Relaxed structures: P63/mmc NiSb(0001) on P63/mmc BN(0001)

3 cells of NiSb(0001) on 7 of BN(0001), with [1-100] along [5-4-10]; the film is strained by −2.4% and −2.4% in the plane and +2.8% along its normal. The learned potential PET-MAD placed the film on the substrate, for up to three pairs of terminations. DFT then relaxed up to 6 Å on each side of the interface, with the rest of the substrate held and the rest of the film rigid, and the same atoms of each slab alone.

The interface (42 B, 42 N, 15 Ni and 15 Sb atoms), relaxed in r2SCAN+rVV10:
114
Lattice="-1.2511 6.5011 0 -5.0046 -4.3341 0 0 0 44.8" pbc="T T F"
B -4.988 -2.889 6.609
N -4.988 -1.444 6.608
N -2.486 -1.444 6.608
B -3.737 -0.722 6.609
B -1.234 -0.722 6.609
N -3.737 0.723 6.608
N -1.235 0.723 6.608
B -4.988 1.445 6.609
B -2.486 1.445 6.609
N -4.988 2.89 6.608
N -2.486 2.89 6.608
B -3.737 3.612 6.609
B -1.234 3.612 6.609
N -1.235 5.057 6.608
N -5.014 -2.898 9.931
B -5.014 -1.454 9.931
B -2.512 -1.454 9.931
N -3.763 -0.732 9.931
N -1.261 -0.731 9.931
B -3.763 0.713 9.931
B -1.261 0.713 9.931
N -5.014 1.436 9.931
N -2.512 1.436 9.931
B -5.014 2.88 9.931
B -2.512 2.88 9.931
N -3.763 3.603 9.931
N -1.261 3.603 9.931
B -1.261 5.047 9.931
B -5.005 -2.889 13.3
N -5.005 -1.445 13.3
N -2.502 -1.445 13.3
B -3.753 -0.722 13.3
B -1.251 -0.722 13.3
N -3.753 0.722 13.3
N -1.251 0.722 13.3
B -5.005 1.445 13.3
B -2.502 1.445 13.3
N -5.005 2.889 13.3
N -2.502 2.889 13.3
B -3.753 3.612 13.3
B -1.251 3.612 13.3
N -1.251 5.056 13.3
N -5.005 -2.889 16.536
B -5.005 -1.445 16.536
B -2.502 -1.445 16.536
N -3.753 -0.722 16.536
N -1.251 -0.722 16.536
B -3.753 0.722 16.536
B -1.251 0.722 16.536
N -5.005 1.445 16.536
N -2.502 1.445 16.536
B -5.005 2.889 16.536
B -2.502 2.889 16.536
N -3.753 3.612 16.536
N -1.251 3.612 16.536
B -1.251 5.056 16.536
B -5.009 -2.904 19.86
N -5.009 -1.459 19.859
N -2.507 -1.46 19.86
B -3.758 -0.737 19.859
B -1.255 -0.737 19.859
N -3.758 0.708 19.859
N -1.255 0.707 19.859
B -5.009 1.43 19.859
B -2.507 1.43 19.859
N -5.009 2.874 19.859
N -2.507 2.875 19.859
B -3.758 3.597 19.86
B -1.255 3.597 19.859
N -1.255 5.042 19.859
B -1.273 0.687 23.146
N -2.524 1.409 23.119
B -2.523 2.854 23.136
N -1.272 3.576 23.143
N -5.026 -2.925 23.159
B -5.026 -1.48 23.158
B -2.523 -1.48 23.165
N -3.775 -0.758 23.168
N -1.273 -0.757 23.164
B -3.774 0.687 23.152
N -5.025 1.409 23.166
B -5.026 2.854 23.165
N -3.774 3.576 23.155
B -1.272 5.021 23.164
Sb -3.77 -2.463 26.718
Sb -2.522 1.141 26.734
Sb -1.265 4.763 26.725
Ni -2.108 -1.022 28.061
Ni -4.612 1.877 28.06
Ni -0.856 2.596 28.057
Sb -4.195 -0.293 29.243
Sb -0.443 0.43 29.243
Sb -2.943 3.317 29.246
Ni -2.105 -1.015 30.664
Ni -4.607 1.872 30.663
Ni -0.854 2.595 30.663
Sb -3.777 -2.459 31.939
Sb -2.526 1.152 31.939
Sb -1.275 4.764 31.939
Ni -2.109 -1.015 33.25
Ni -4.611 1.875 33.25
Ni -0.858 2.597 33.25
Sb -4.195 -0.293 34.546
Sb -0.442 0.429 34.546
Sb -2.944 3.318 34.546
Ni -2.109 -1.016 35.805
Ni -4.611 1.874 35.805
Ni -0.858 2.596 35.805
Sb -3.775 -2.457 37.262
Sb -2.524 1.155 37.262
Sb -1.273 4.767 37.262
Ni -2.106 -1.012 38.283
Ni -4.608 1.877 38.283
Ni -0.855 2.599 38.283

The strained slab of P63/mmc NiSb(0001) alone (15 Ni and 15 Sb atoms), relaxed in r2SCAN+rVV10:
30
Lattice="-1.2511 6.5011 0 -5.0046 -4.3341 0 0 0 25.6" pbc="T T F"
Sb -3.768 -2.465 6.983
Sb -2.517 1.147 6.983
Sb -1.266 4.758 6.983
Ni -2.107 -1.018 8.325
Ni -4.609 1.871 8.325
Ni -0.855 2.594 8.325
Sb -4.194 -0.295 9.506
Sb -0.44 0.427 9.506
Sb -2.943 3.317 9.506
Ni -2.103 -1.019 10.927
Ni -4.606 1.87 10.927
Ni -0.852 2.592 10.927
Sb -3.775 -2.463 12.205
Sb -2.524 1.149 12.205
Sb -1.272 4.761 12.205
Ni -2.107 -1.018 13.515
Ni -4.609 1.871 13.515
Ni -0.855 2.594 13.515
Sb -4.193 -0.297 14.812
Sb -0.439 0.425 14.812
Sb -2.942 3.315 14.812
Ni -2.107 -1.019 16.07
Ni -4.609 1.87 16.07
Ni -0.856 2.593 16.07
Sb -3.773 -2.46 17.527
Sb -2.522 1.152 17.527
Sb -1.271 4.763 17.527
Ni -2.104 -1.016 18.549
Ni -4.606 1.874 18.549
Ni -0.853 2.596 18.549

The interface (42 B, 42 N, 15 Ni and 15 Sb atoms), relaxed in r2SCAN+rVV10:
114
Lattice="-1.2511 6.5011 0 -5.0046 -4.3341 0 0 0 44.8" pbc="T T F"
B -4.988 -2.889 7.237
N -4.988 -1.444 7.237
N -2.486 -1.444 7.237
B -3.737 -0.722 7.237
B -1.234 -0.722 7.237
N -3.737 0.723 7.237
N -1.235 0.723 7.237
B -4.988 1.445 7.237
B -2.486 1.445 7.237
N -4.988 2.89 7.237
N -2.486 2.89 7.237
B -3.737 3.612 7.237
B -1.234 3.612 7.237
N -1.235 5.057 7.237
N -5.014 -2.898 10.56
B -5.014 -1.454 10.56
B -2.512 -1.454 10.56
N -3.763 -0.732 10.56
N -1.261 -0.731 10.56
B -3.763 0.713 10.56
B -1.261 0.713 10.56
N -5.014 1.436 10.56
N -2.512 1.436 10.56
B -5.014 2.88 10.56
B -2.512 2.88 10.56
N -3.763 3.603 10.56
N -1.261 3.603 10.56
B -1.261 5.047 10.56
B -5.005 -2.889 13.929
N -5.005 -1.445 13.929
N -2.502 -1.445 13.929
B -3.753 -0.722 13.929
B -1.251 -0.722 13.929
N -3.753 0.722 13.929
N -1.251 0.722 13.929
B -5.005 1.445 13.929
B -2.502 1.445 13.929
N -5.005 2.889 13.929
N -2.502 2.889 13.929
B -3.753 3.612 13.929
B -1.251 3.612 13.929
N -1.251 5.056 13.929
N -5.005 -2.889 17.164
B -5.005 -1.445 17.164
B -2.502 -1.445 17.164
N -3.753 -0.722 17.164
N -1.251 -0.722 17.164
B -3.753 0.722 17.164
B -1.251 0.722 17.164
N -5.005 1.445 17.164
N -2.502 1.445 17.164
B -5.005 2.889 17.164
B -2.502 2.889 17.164
N -3.753 3.612 17.164
N -1.251 3.612 17.164
B -1.251 5.056 17.164
B -5.002 -2.89 20.507
N -5.003 -1.446 20.504
N -2.5 -1.446 20.507
B -3.751 -0.723 20.506
B -1.249 -0.723 20.503
N -3.751 0.721 20.499
N -1.249 0.721 20.504
B -5.002 1.444 20.506
B -2.5 1.443 20.506
N -5.002 2.889 20.504
N -2.5 2.889 20.506
B -3.751 3.611 20.503
B -1.249 3.611 20.503
N -1.249 5.055 20.506
N -3.757 -0.719 23.697
B -3.762 0.724 23.681
N -5.014 1.441 23.694
N -2.514 1.45 23.697
N -5.013 -2.888 23.763
B -4.994 -1.449 23.825
B -1.263 0.743 23.826
B -5.028 2.878 23.824
B -2.529 -1.43 23.946
B -2.513 2.869 23.943
B -1.239 5.067 23.942
N -1.264 -0.707 23.969
N -3.771 3.602 23.968
N -1.245 3.611 23.968
Ni -1.552 -0.52 26.049
Ni -3.789 3.263 26.048
Ni -0.939 3.766 26.046
Sb -3.585 -1.341 27.137
Sb -5.639 1.604 27.133
Sb -2.061 1.913 27.134
Ni -5.493 -0.696 28.52
Ni -1.671 -0.054 28.524
Ni -4.137 2.933 28.522
Sb -5.013 -2.884 29.797
Sb -3.763 0.726 29.802
Sb -2.511 4.338 29.823
Ni -5.428 -0.719 31.118
Ni -1.675 0.004 31.118
Ni -4.177 2.893 31.118
Sb -3.343 -1.441 32.428
Sb -5.845 1.449 32.428
Sb -2.092 2.171 32.428
Ni -5.429 -0.719 33.704
Ni -1.675 0.003 33.704
Ni -4.178 2.892 33.704
Sb -5.013 -2.888 35.066
Sb -3.761 0.724 35.066
Sb -2.51 4.336 35.066
Ni -5.429 -0.721 36.284
Ni -1.676 0.001 36.284
Ni -4.178 2.891 36.284
Sb -3.342 -1.442 37.584
Sb -5.844 1.447 37.584
Sb -2.091 2.17 37.584

The strained slab of P63/mmc NiSb(0001) alone (15 Ni and 15 Sb atoms), relaxed in r2SCAN+rVV10:
30
Lattice="-1.2511 6.5011 0 -5.0046 -4.3341 0 0 0 25.6" pbc="T T F"
Sb -2.539 4.343 7.2
Sb -5.019 -2.881 7.449
Sb -3.767 0.73 7.469
Ni -3.274 -1.47 8.439
Ni -5.94 1.388 8.395
Ni -2.115 2.276 8.41
Ni -5.386 -0.726 9.372
Ni -1.701 0.076 9.369
Ni -4.241 2.845 9.366
Sb -2.528 4.344 10.478
Sb -5.024 -2.879 10.621
Sb -3.773 0.731 10.634
Ni -5.43 -0.717 11.951
Ni -1.677 0.005 11.951
Ni -4.179 2.895 11.951
Sb -3.345 -1.44 13.261
Sb -5.847 1.45 13.261
Sb -2.094 2.172 13.261
Ni -5.43 -0.718 14.537
Ni -1.677 0.004 14.537
Ni -4.179 2.894 14.537
Sb -5.014 -2.886 15.899
Sb -3.763 0.725 15.899
Sb -2.512 4.337 15.899
Ni -5.431 -0.72 17.117
Ni -1.677 0.003 17.117
Ni -4.18 2.892 17.117
Sb -3.344 -1.441 18.416
Sb -5.846 1.449 18.416
Sb -2.093 2.171 18.416
